Relaxed crystal structures

Sr2TaWO6 (I4/m), relaxed in r2SCAN:
{"group": "I4/m", "cell": {"a": 5.666, "c": 8.082}, "sites": [["Sr", "4d", 0, 0.5, 0.25], ["W", "2a", 0, 0, 0], ["Ta", "2b", 0, 0, 0.5], ["O", "4e", 0, 0, 0.2532], ["O", "8h", 0.2173, 0.2913, 0]]}
